Relaxed crystal structures

WCoPt2 (I4/mmm), relaxed in revTPSS:
{"group": "I4/mmm", "cell": {"a": 3.767, "c": 7.818}, "sites": [["Co", "2a", 0, 0, 0], ["W", "2b", 0, 0, 0.5], ["Pt", "4d", 0, 0.5, 0.25]]}
